Relaxed surfaces of La3Si4 (Immm)

Miller indices refer to the conventional cell with roughly a = 4.1 Å, b = 4.4 Å, c = 18.4 Å. A slab's termination, or an adsorbate's site, needn't be the most stable one. Unless it was free, the lattice is the bulk crystal's, which may come from another functional.

A (112) slab (12 La and 16 Si atoms, net moment 2.1 μB), relaxed in r2SCAN:
28
Lattice="6.0862 0 0 -0.4 9.6289 0 0 0 25.4993" pbc="T T F"
Si 1.884 1.831 7.915
La 4.871 2.641 8.022
Si 0.203 7.501 8.17
La 3.134 8.653 8.563
Si 0.387 0.172 8.727
La 1.776 5.002 8.842
Si 4.759 5.855 8.973
Si 5.201 1 10.687
Si 3.504 6.592 10.941
La 2.13 1.792 10.97
La 0.402 7.733 11.337
La 5.179 4.087 11.668
Si 3.443 8.871 11.659
Si 2.11 4.872 11.902
Si 2.533 0.031 13.598
La 5.551 0.816 13.831
Si 0.8 5.662 13.84
La 3.841 6.799 14.163
La 2.513 3.111 14.53
Si 0.739 7.94 14.558
Si 5.528 3.903 14.812
Si 5.57 8.677 16.526
La 2.467 9.53 16.657
Si 4.256 4.731 16.772
La 1.109 5.879 16.936
Si 4.04 7.031 17.329
La 5.858 2.263 17.477
Si 2.759 3.072 17.585

A (114) slab (15 La and 20 Si atoms, net moment 1.7 μB), relaxed in r2SCAN:
35
Lattice="6.0862 0 0 2.2431 10.9552 0 0 0 27.0169" pbc="T T F"
La 1.764 4.137 7.927
Si 6.252 6.624 7.912
Si 4.753 4.845 8.358
La 3.119 7.583 8.626
Si 7.559 10.451 8.7
La 2.221 0.235 8.999
Si 6.085 8.643 9.101
La 5.197 2.356 10.291
Si 3.469 4.953 10.382
Si 2.125 2.941 10.659
La 6.482 5.971 11.041
Si 4.792 8.951 11.176
La 7.821 9.631 11.641
Si 3.444 6.977 11.661
Si 0.829 3.34 12.793
La 2.521 0.725 12.883
Si 5.564 1.405 13.314
La 3.843 4.31 13.508
Si 2.122 7.215 13.703
La 5.165 7.894 14.134
Si 6.857 5.279 14.223
Si 4.242 1.643 15.356
La 2.108 9.944 15.376
Si 5.137 10.624 15.841
La 1.205 2.649 15.976
Si 5.562 5.678 16.358
Si 4.218 3.667 16.635
La 2.489 6.263 16.726
Si 3.845 10.931 17.916
La 5.465 8.384 18.018
Si 2.37 9.124 18.317
La 4.567 1.036 18.391
Si 2.933 3.775 18.659
Si 1.434 1.995 19.105
La 5.922 4.482 19.089

A (017) slab (15 La and 20 Si atoms, net moment 3.7 μB), relaxed in r2SCAN:
35
Lattice="4.0108 0 0 2.0054 18.4479 0 0 0 26.8829" pbc="T T F"
Si 4.011 15.286 8.041
La 2.005 17.537 8.404
Si 2.005 9.528 8.793
La 4.011 12.043 9.025
Si 2.005 14.441 8.959
La 2.005 6.558 9.425
Si 4.011 8.816 10.025
Si 2.005 0.646 10.191
La 4.011 2.991 10.456
Si 2.005 13.401 11.123
La 4.011 15.906 11.284
Si 2.005 18.401 11.34
La 2.005 10.284 11.863
Si 2.005 4.707 12.143
Si 4.011 12.673 12.25
La 4.011 7.056 12.732
La 2.005 1.431 13.441
Si 4.011 4.001 13.385
Si 2.005 17.31 13.498
La 2.005 14.254 14.151
Si 2.005 8.637 14.633
Si 4.011 16.603 14.74
La 4.011 11.026 15.02
Si 4.011 2.91 15.543
La 2.005 5.404 15.599
Si 4.011 7.91 15.76
La 2.005 18.32 16.427
Si 2.005 2.217 16.692
Si 2.005 12.495 16.858
La 4.011 14.753 17.458
Si 4.011 6.87 17.924
La 2.005 9.267 17.858
Si 4.011 11.782 18.09
La 4.011 3.774 18.479
Si 2.005 6.024 18.842

A (110) slab (24 La and 32 Si atoms, net moment 3.6 μB), relaxed in r2SCAN:
56
Lattice="6.0862 0 0 0 18.2883 0 0 0 27.7069" pbc="T T F"
Si 0.19 7.974 7.985
Si 0.19 10.314 7.985
La 3.241 9.144 8.073
La 4.859 3.328 9.269
Si 4.783 6.668 9.313
Si 4.783 11.62 9.313
La 4.859 14.96 9.269
Si 1.877 2.521 9.39
La 1.771 5.795 9.392
La 1.771 12.493 9.392
Si 1.877 15.767 9.39
Si 0.389 1.209 10.697
Si 0.389 17.079 10.697
La 3.468 0 10.832
Si 3.472 7.957 10.919
Si 3.472 10.332 10.919
La 0.404 9.144 10.962
Si 5.192 2.58 12.281
La 2.13 3.392 12.323
La 2.13 14.896 12.323
Si 5.192 15.709 12.281
La 5.171 5.795 12.367
Si 2.106 6.593 12.384
Si 2.106 11.696 12.384
La 5.171 12.493 12.367
La 0.803 0 13.76
Si 3.865 1.194 13.758
Si 3.865 17.094 13.758
Si 0.778 7.95 13.949
La 3.841 9.144 13.947
Si 0.778 10.338 13.949
Si 2.537 2.552 15.323
La 5.558 3.349 15.34
La 5.558 14.939 15.34
Si 2.537 15.737 15.323
La 2.513 5.752 15.384
Si 5.538 6.564 15.426
Si 5.538 11.724 15.426
La 2.513 12.536 15.384
La 4.239 0 16.745
Si 1.171 1.187 16.788
Si 1.171 17.101 16.788
La 1.175 9.144 16.875
Si 4.254 7.935 17.009
Si 4.254 10.353 17.009
La 2.872 3.349 18.314
Si 2.766 6.623 18.316
Si 2.766 11.665 18.316
La 2.872 14.939 18.314
Si 5.946 2.476 18.394
La 5.871 5.816 18.438
La 5.871 12.473 18.438
Si 5.946 15.812 18.394
La 1.402 0 19.633
Si 4.453 1.17 19.721
Si 4.453 17.118 19.721

A (110) slab (12 La and 16 Si atoms, net moment 1.6 μB), relaxed in r2SCAN with the first 14 atoms held:
28
Lattice="6.0862 0 0 -3.0431 9.1441 0 0 0 26.1985" pbc="T T F"
La 3.443 0 10.837
Si 0.4 1.185 10.837
Si -2.643 7.959 10.837
Si 5.165 2.554 12.345
La 2.122 3.336 12.345
La -0.922 5.808 12.345
Si 2.122 6.59 12.345
La 0.8 0 13.853
Si 3.843 1.185 13.853
Si 0.8 7.959 13.853
Si 2.522 2.554 15.362
La -0.521 3.336 15.362
La 2.522 5.808 15.362
Si -0.521 6.59 15.362
Si 3.22 1.174 7.897
Si 0.177 7.971 7.897
La 0.192 0 7.985
Si 1.73 2.458 9.255
La 4.791 3.338 9.336
La 1.748 5.806 9.336
Si -1.313 6.686 9.255
La 4.249 0 16.827
Si 1.245 1.209 16.97
Si -1.798 7.936 16.97
Si -0.22 2.562 18.289
Si 2.823 6.582 18.289
La 2.867 3.35 18.386
La -0.176 5.794 18.386

A (015) slab (12 La and 16 Si atoms, net moment 3.8 μB), relaxed in r2SCAN:
28
Lattice="4.0108 0 0 2.0054 14.6489 0 0 0 25.3451" pbc="T T F"
Si 2.005 4.76 7.937
Si 4.011 10.587 8.002
La 2.005 1.752 8.115
La 4.011 7.201 8.5
La 2.005 12.801 8.582
Si 2.005 9.561 8.718
Si 4.011 3.882 9.055
Si 4.011 14.147 10.583
Si 2.005 8.283 10.763
La 2.005 5.073 11.074
La 4.011 10.742 11.268
La 4.011 1.726 11.455
Si 2.005 13.24 11.686
Si 4.011 7.391 11.777
Si 2.005 2.994 13.568
Si 2.005 11.795 13.659
La 2.005 8.659 13.89
La 4.011 14.292 14.078
La 4.011 5.312 14.271
Si 4.011 2.102 14.582
Si 4.011 10.887 14.762
Si 2.005 6.504 16.29
Si 4.011 0.825 16.627
La 2.005 3.184 16.845
La 2.005 12.233 16.763
La 4.011 8.634 17.23
Si 4.011 14.447 17.343
Si 4.011 5.625 17.408

A (013) slab (9 La and 12 Si atoms, net moment 3.1 μB), relaxed in r2SCAN:
21
Lattice="4.0108 0 0 2.0054 11.4353 0 0 0 26.2754" pbc="T T F"
La 4.011 8.965 7.985
Si 2.005 0.521 8.422
Si 2.005 10.844 9.296
La 4.011 2.779 9.565
Si 4.011 6.223 9.786
Si 2.005 5.047 10.356
La 2.005 8.184 11.154
La 2.005 0.062 11.548
Si 2.005 3.279 12.007
Si 4.011 2.14 12.764
La 4.011 5.498 13.138
Si 4.011 8.855 13.511
Si 2.005 7.717 14.269
La 2.005 10.933 14.727
La 2.005 2.811 15.121
Si 2.005 5.948 15.92
Si 4.011 4.772 16.49
La 4.011 8.216 16.71
Si 2.005 0.152 16.979
Si 2.005 10.474 17.853
La 4.011 2.03 18.291

A (014) slab (21 La and 28 Si atoms, net moment 6.7 μB), relaxed in r2SCAN:
49
Lattice="4.0108 0 0 0 25.8796 0 0 0 27.0934" pbc="T T F"
Si 2.005 0.873 8.02
La 2.005 23.747 7.978
Si 0 6.659 8.707
La 0 3.246 8.859
Si 0 25.779 9.043
Si 2.005 5.567 9.319
La 0 12.45 9.412
La 2.005 8.803 9.507
Si 0 15.476 9.539
Si 2.005 21.301 10.124
La 2.005 17.863 10.357
Si 2.005 14.475 10.554
Si 0 20.215 10.841
La 2.005 0.851 11.185
Si 2.005 4.076 11.218
La 0 23.418 11.235
Si 0 9.94 11.63
La 0 6.475 11.971
Si 0 3.082 12.138
Si 2.005 8.922 12.64
La 2.005 12.07 12.725
La 0 15.449 12.688
Si 0 18.694 12.715
La 2.005 21.037 13.547
Si 2.005 24.406 13.485
Si 2.005 17.668 13.609
La 0 0.746 14.405
La 2.005 4.125 14.369
Si 0 23.381 14.379
Si 2.005 7.273 14.453
Si 0 13.113 14.955
La 0 9.72 15.122
Si 0 6.255 15.463
Si 2.005 12.119 15.875
La 2.005 15.344 15.909
La 0 18.657 15.858
Si 0 21.86 16.253
Si 2.005 1.72 16.539
La 2.005 24.212 16.737
Si 2.005 20.774 16.969
Si 0 0.719 17.554
La 2.005 7.392 17.587
La 0 3.745 17.682
Si 2.005 10.628 17.775
Si 0 16.296 18.051
La 0 12.949 18.235
Si 0 9.536 18.387
Si 2.005 15.322 19.073
La 2.005 18.328 19.115

A (1 2 11) slab (27 La and 36 Si atoms, net moment 5.1 μB), relaxed in r2SCAN:
63
Lattice="9.2359 0 0 -3.9307 14.2534 0 0 0 27.2098" pbc="T T F"
La 4.619 3.748 8.02
Si 1.842 5.049 8.043
Si 3.614 6.528 8.353
La 0.69 8.027 8.706
Si -2.125 9.471 8.842
Si 7.462 3.583 9.139
La -3.167 12.342 9.085
La 1.131 2.263 9.154
Si -0.436 11.081 9.321
Si 0 5.157 9.516
La 6.41 6.575 9.905
Si 3.475 8.17 10.037
La 6.908 0.762 10.326
Si 3.999 2.03 10.414
La 2.418 11.037 10.39
Si 5.289 9.748 10.457
Si 5.763 3.6 10.835
La 2.884 5.102 11.168
Si 0.058 6.602 11.411
Si 0.541 0.373 11.494
La -0.508 13.424 11.572
Si 1.779 8.269 11.787
La -1.125 9.517 11.817
Si 2.221 2.067 12.058
La -0.617 3.58 12.375
Si 5.741 5.096 12.693
Si 2.351 13.137 12.793
La 5.223 11.898 12.865
Si -1.735 6.69 13.045
La 4.619 7.999 13.02
Si 8.021 0.536 13.236
La 5.145 2.054 13.605
Si 2.269 3.572 13.974
La 1.74 10.362 14.189
Si -1.141 11.671 14.165
La 1.137 6.464 14.344
Si 4.009 5.224 14.417
Si 0.618 13.265 14.517
La 1.672 0.528 14.835
Si 8.069 2.041 15.152
La -1.751 8.845 15.393
Si 4.581 10.092 15.423
La 6.868 4.937 15.637
Si 0.514 3.735 15.716
Si -2.934 11.76 15.799
La 3.476 13.259 16.042
Si 4.527 0.508 16.374
Si 6.291 2.078 16.796
La 3.942 7.324 16.82
Si 1.07 8.613 16.753
La 3.382 3.346 16.884
Si 2.884 10.192 17.173
La -0.051 11.787 17.305
Si -2.876 13.204 17.694
Si 6.796 7.28 17.889
Si 2.828 0.525 18.07
La -0.076 1.845 18.056
La 0.29 6.02 18.125
Si -0.751 8.89 18.368
La 5.669 10.334 18.504
Si 2.746 11.833 18.857
La 5.672 0.359 19.19
Si 4.517 13.313 19.167
